Relaxed crystal structures

MoNi5Be2 (I4/mmm), relaxed in r2SCAN:
{"group": "I4/mmm", "cell": {"a": 3.554, "c": 12.873}, "sites": [["Mo", "2a", 0, 0, 0], ["Ni", "2b", 0, 0, 0.5], ["Ni", "8g", 0, 0.5, 0.1415], ["Be", "4e", 0, 0, 0.2535]]}

MoNi5Be4 (P4/mmm), relaxed in r2SCAN:
{"group": "P4/mmm", "cell": {"a": 2.579, "c": 14.29}, "sites": [["Mo", "1a", 0, 0, 0], ["Ni", "2h", 0.5, 0.5, 0.1362], ["Ni", "2h", 0.5, 0.5, 0.3189], ["Ni", "1d", 0.5, 0.5, 0.5], ["Be", "2g", 0, 0, 0.2258], ["Be", "2g", 0, 0, 0.4093]]}

MoNi (P4/mmm), relaxed in r2SCAN:
{"group": "P4/mmm", "cell": {"a": 2.615, "c": 3.775}, "sites": [["Mo", "1a", 0, 0, 0], ["Ni", "1d", 0.5, 0.5, 0.5]]}

MoNi4Be5 (P4/mmm), relaxed in r2SCAN:
{"group": "P4/mmm", "cell": {"a": 2.614, "c": 13.663}, "sites": [["Mo", "1a", 0, 0, 0], ["Be", "2h", 0.5, 0.5, 0.1291], ["Be", "2h", 0.5, 0.5, 0.3119], ["Be", "1d", 0.5, 0.5, 0.5], ["Ni", "2g", 0, 0, 0.219], ["Ni", "2g", 0, 0, 0.4062]]}

Mo2Ni3Ir3 (P-6m2), relaxed in r2SCAN:
{"group": "P-6m2", "cell": {"a": 5.375, "c": 4.219}, "sites": [["Mo", "1c", "1/3", "2/3", 0], ["Ni", "3j", 0.8294, 0.1706, 0], ["Mo", "1f", "2/3", "1/3", 0.5], ["Ir", "3k", 0.1629, 0.8371, 0.5]]}

WMoNi8 (P4/m), relaxed in r2SCAN:
{"group": "P4/m", "cell": {"a": 5.677, "c": 3.519}, "sites": [["Mo", "1a", 0, 0, 0], ["W", "1d", 0.5, 0.5, 0.5], ["Ni", "4j", 0.1988, 0.4011, 0], ["Ni", "4k", 0.6989, 0.9004, 0.5]]}
